Relaxed point defects in BaSnSeS (P21/c)

Each is one defect in a periodic cell, named by the atoms that it adds and removes. Nearby atoms may have rearranged, and its site needn't be the most stable one. Unless it was free, the lattice is the bulk crystal's, which may come from another functional.

Sb in place of one S atom (Ba16S15SbSe16Sn16, charge -1), relaxed in r2SCAN+rVV10:
64
Lattice="-1.3848 0 12.7905 11.6632 0 6.5608 -0.6924 12.5297 6.3953" pbc="T T T"
Ba 0.163 1.53 1.705
Ba -0.055 4.776 4.88
Se 0.153 1.537 4.954
Se 6.591 1.49 5.008
Sn 2.84 1.613 5.191
S 2.959 4.138 5.753
S 1.795 8.373 7.129
Sn 1.899 10.965 7.775
Ba 4.816 7.744 7.947
Ba 5.645 1.507 8.091
Se 6.06 4.75 8.099
Se -0.086 4.751 8.107
Ba -0.255 1.495 8.157
Sn 2.584 4.642 8.273
Sn 8.716 4.65 8.328
S 8.736 2.131 8.875
S 2.707 2.211 9.037
S 1.415 10.485 10.315
S 7.611 10.436 10.501
Sn 1.507 7.991 10.934
Se 4.178 7.849 11.117
Ba 4.449 11.117 11.095
Sn 7.651 7.95 11.161
Se 5.754 1.508 11.326
Ba -0.801 4.733 11.266
Ba 5.36 4.73 11.274
Se 10.327 7.803 11.277
Se -0.359 1.515 11.385
Sn 8.432 1.666 11.415
Sn 2.289 1.751 11.654
S 8.477 4.149 12.09
S 2.275 4.281 12.091
S 1.064 8.399 13.478
S 7.254 8.351 13.716
Sn 1.173 10.857 14.189
Ba 4.092 7.674 14.325
Se 3.843 10.93 14.31
Sn 7.279 10.84 14.369
Se 5.469 4.676 14.503
Se -0.793 4.755 14.497
Ba 10.377 7.798 14.503
Se 9.959 11.014 14.476
Ba 5.513 1.385 14.555
Sn 8.13 4.676 14.63
Sn 1.905 4.562 14.656
Sb 2.148 1.768 15.194
S 8.399 2.261 15.505
S 0.729 10.413 16.725
S 6.909 10.411 16.931
Sn 0.807 7.929 17.405
Se 3.488 7.783 17.517
Sn 6.973 7.906 17.526
Ba 3.781 11.035 17.524
Ba 4.593 4.66 17.622
Se 9.648 7.783 17.664
Ba 9.985 11.017 17.705
Sn 7.826 1.793 18.036
S 7.732 4.294 18.571
S 6.604 8.29 20.104
Sn 6.671 10.752 20.732
Se 3.206 10.949 20.673
Ba 9.683 7.775 20.903
Se 9.33 11.011 20.879
Ba 9.318 11.042 24.109

Sb in place of one S atom (Ba16S15SbSe16Sn16, charge +1), loosely relaxed in r2SCAN+rVV10:
64
Lattice="-1.3848 0 12.7905 11.6632 0 6.5608 -0.6924 12.5297 6.3953" pbc="T T T"
Se 0.158 1.505 4.8
Se 6.402 1.563 4.907
Ba 0.03 4.743 4.928
Sn 2.827 1.699 5.063
S 3.047 4.131 5.806
S 1.777 8.395 7.18
Sn 1.742 10.893 7.861
Ba -0.388 1.442 8.035
Ba 11.377 1.436 8.03
Ba 4.827 7.893 8.04
Ba 5.598 1.625 8.078
Se -0.082 4.686 8.139
Se 6.144 4.885 8.163
Sn 2.596 4.577 8.346
Sn 8.765 4.626 8.373
S 2.6 2.075 8.909
S 8.594 2.148 9.007
S 1.405 10.412 10.407
S 7.598 10.421 10.484
Sn 1.526 7.936 11.07
Sn 7.71 7.934 11.091
Se 4.193 7.815 11.233
Ba 4.47 11.055 11.2
Se -0.429 1.495 11.287
Se 5.706 1.577 11.343
Ba -0.71 4.714 11.295
Ba 5.554 4.84 11.331
Se 10.37 7.74 11.262
Sn 2.237 1.677 11.483
Sn 8.378 1.65 11.531
S 2.409 4.245 11.771
S 8.56 4.134 12.205
S 1.151 8.385 13.618
S 7.35 8.274 13.65
Sn 2.458 4.932 14.211
Sn 1.137 10.875 14.241
Sn 7.284 10.76 14.314
Se 3.794 11.112 14.371
Ba 5.253 1.52 14.494
Ba 10.381 7.708 14.515
Ba 4.325 7.959 14.47
Se 9.953 10.886 14.47
Se -0.287 4.343 14.644
Se 5.46 4.778 14.571
Sn 8.171 4.568 14.722
Sb 1.552 2.354 15.011
S 8.203 2.079 15.375
S 0.749 10.446 16.788
S 6.876 10.326 16.864
Sn 0.824 7.964 17.434
Se 3.487 7.804 17.6
Sn 7.002 7.874 17.594
Ba 3.804 11.066 17.604
Se 9.672 7.714 17.706
Ba 9.972 10.961 17.698
Ba 4.76 4.797 17.756
Sn 7.667 1.638 17.872
S 7.875 4.091 18.654
S 6.618 8.306 20.136
Sn 6.647 10.797 20.73
Se 3.038 11.176 20.776
Ba 9.756 7.723 20.924
Se 9.31 10.928 20.864
Ba 9.322 10.967 24.075

Sb in place of one S atom (Ba16S15SbSe16Sn16, charge +3), relaxed in r2SCAN+rVV10:
64
Lattice="-1.3848 0 12.7905 11.6632 0 6.5608 -0.6924 12.5297 6.3953" pbc="T T T"
Ba 0.182 1.452 1.528
Se 0.405 1.421 4.788
Ba -0.188 4.64 4.755
Se 6.426 1.555 5.064
S 2.97 4.132 5.426
Sn 2.89 1.584 5.628
S 1.801 8.42 7.631
Ba -0.549 1.454 7.904
Sn 2.589 4.62 7.968
Se -0.129 4.705 7.992
Se 6.034 4.655 8.228
Ba 4.941 7.84 8.193
Sn 1.771 10.913 8.209
Ba 5.872 1.396 8.269
S 2.618 2.022 8.348
Sn 8.703 4.55 8.418
S 8.891 2.061 9.083
S 7.576 10.369 10.335
S 1.433 10.394 10.74
Sn 2.304 1.529 11.027
Sn 1.54 7.866 11.048
Sn 7.758 7.907 10.991
Se 10.415 7.759 11.14
Se -0.333 1.478 11.18
Ba -0.74 4.723 11.158
Se 4.169 7.729 11.344
Ba 5.618 4.822 11.378
Ba 4.544 10.98 11.359
Se 5.718 1.539 11.46
S 2.469 4.099 11.517
Sn 8.372 1.544 11.584
S 8.526 4.026 12.287
S 7.33 8.271 13.531
S 1.108 8.185 13.743
Sb 2.628 3.796 13.955
Sn 7.351 10.764 14.181
Se 9.993 10.966 14.344
Se -0.681 4.656 14.399
Ba 10.35 7.742 14.367
Sn 1.071 10.722 14.464
Se 3.713 11.029 14.514
Se 5.179 4.63 14.581
Ba 4.391 7.902 14.573
Ba 5.314 1.324 14.661
Sn 8.092 4.458 14.754
Sn 1.338 6.09 15.38
S 8.206 2.053 15.514
S 6.861 10.361 16.706
S 0.706 10.382 17.009
Sn 6.998 7.891 17.377
Se 9.639 7.726 17.518
Ba 9.939 10.972 17.569
Se 3.414 7.746 17.745
Ba 3.848 10.956 17.757
Ba 4.803 4.793 17.868
Sn 0.736 7.987 17.864
Sn 7.695 1.676 18.067
S 7.852 4.161 18.693
S 6.534 8.291 19.908
Sn 6.653 10.758 20.597
Ba 9.506 7.657 20.725
Se 9.294 10.896 20.737
Se 3.043 11.103 20.92
Ba 9.244 11.013 23.95

Sb in place of one S atom (Ba16S15SbSe16Sn16, atomic moments summing to 0.5 μB), relaxed in r2SCAN+rVV10:
64
Lattice="-1.3848 0 12.7905 11.6632 0 6.5608 -0.6924 12.5297 6.3953" pbc="T T T"
Ba 0.109 1.526 1.707
Se 6.503 1.543 4.911
Ba -0.053 4.772 4.887
Se 0.134 1.526 4.952
Sn 2.78 1.558 5.282
S 2.979 4.091 5.743
S 1.76 8.496 7.136
Ba 4.804 7.74 7.945
Sn 1.947 10.995 7.878
Ba 5.663 1.512 8.055
Se -0.078 4.738 8.102
Se 6.07 4.751 8.114
Ba -0.294 1.474 8.165
Sn 2.584 4.614 8.257
Sn 8.716 4.649 8.338
S 8.737 2.127 8.875
S 2.689 2.162 8.991
S 1.457 10.5 10.384
S 7.632 10.425 10.489
Sn 1.508 7.986 10.966
Se 4.176 7.828 11.12
Ba 4.516 11.079 11.113
Sn 7.664 7.939 11.151
Se 5.738 1.52 11.274
Ba -0.802 4.731 11.258
Ba 5.391 4.745 11.285
Se 10.335 7.786 11.272
Se -0.378 1.516 11.403
Sn 8.417 1.658 11.409
Sn 2.29 1.758 11.571
S 8.482 4.139 12.097
S 2.284 4.271 12.08
S 1.074 8.377 13.512
S 7.263 8.352 13.706
Sn 1.188 10.85 14.173
Ba 4.118 7.683 14.332
Se 3.857 10.937 14.304
Sn 7.307 10.837 14.361
Ba 5.565 1.359 14.486
Se 5.45 4.645 14.512
Se -0.76 4.73 14.505
Ba 10.364 7.785 14.499
Se 9.997 11.003 14.479
Sn 1.902 4.515 14.632
Sn 8.112 4.672 14.63
Sb 2.188 1.709 15.268
S 8.385 2.254 15.502
S 0.742 10.473 16.726
S 6.921 10.405 16.912
Sn 0.791 7.999 17.406
Se 3.46 7.79 17.514
Sn 6.978 7.902 17.513
Ba 3.8 11.027 17.516
Ba 4.647 4.733 17.657
Se 9.646 7.766 17.66
Ba 9.988 10.991 17.709
Sn 7.771 1.8 18.002
S 7.743 4.291 18.578
S 6.592 8.27 20.09
Sn 6.685 10.726 20.722
Se 3.24 10.942 20.679
Ba 9.675 7.755 20.895
Se 9.337 10.986 20.877
Ba 9.319 11.02 24.105

Sb in place of one S atom (Ba16S15SbSe16Sn16, charge +2, atomic moments summing to 1.7 μB), loosely relaxed in r2SCAN+rVV10:
64
Lattice="-1.3848 0 12.7905 11.6632 0 6.5608 -0.6924 12.5297 6.3953" pbc="T T T"
Ba -0.108 1.557 1.543
Se 0.18 1.525 4.781
Ba -0.028 4.779 4.835
Se 6.458 1.541 4.948
Sn 2.792 1.497 5.086
S 3.032 3.955 5.675
S 1.791 8.481 7.214
Ba -0.367 1.471 8.046
Se -0.062 4.713 8.035
Ba 4.877 7.864 8.032
Sn 1.754 10.915 7.99
Ba 5.672 1.546 8.119
Sn 2.588 4.537 8.218
Se 6.035 4.804 8.205
Sn 8.669 4.672 8.477
S 2.637 2.043 8.936
S 8.657 2.141 9.042
S 7.606 10.385 10.369
S 1.461 10.472 10.493
Ba -0.917 4.671 11.142
Sn 1.512 7.932 11.054
Sn 7.711 7.907 11.077
Se 4.179 7.807 11.184
Se 10.368 7.781 11.215
Ba 4.57 11.017 11.209
Se -0.356 1.446 11.329
Se 5.639 1.555 11.369
Ba 5.434 4.809 11.366
Sn 8.343 1.699 11.546
Sn 2.242 1.837 11.508
S 2.241 4.345 11.897
S 8.479 4.179 12.204
S 1.153 8.323 13.62
S 7.305 8.315 13.634
Sn 1.201 10.81 14.224
Sn 7.327 10.788 14.311
Sn 1.928 4.447 14.428
Se -0.678 4.731 14.438
Ba 4.238 7.78 14.416
Ba 10.377 7.752 14.441
Se 3.872 10.999 14.364
Se 10.046 10.974 14.414
Ba 5.695 1.366 14.578
Se 5.37 4.63 14.588
Sn 8.047 4.74 14.704
Sb 2.082 1.512 14.914
S 8.43 2.347 15.632
S 6.923 10.375 16.84
S 0.754 10.471 16.773
Sn 7.023 7.881 17.461
Sn 0.804 8.003 17.454
Se 3.463 7.773 17.582
Se 9.682 7.761 17.615
Ba 3.832 11.003 17.577
Ba 9.975 10.986 17.64
Ba 4.726 4.768 17.77
Sn 7.698 1.785 18.057
S 7.752 4.248 18.746
S 6.621 8.226 20.03
Sn 6.688 10.687 20.62
Ba 9.709 7.75 20.843
Se 9.326 10.977 20.8
Se 3.079 11.194 20.761
Ba 9.275 10.991 24.014
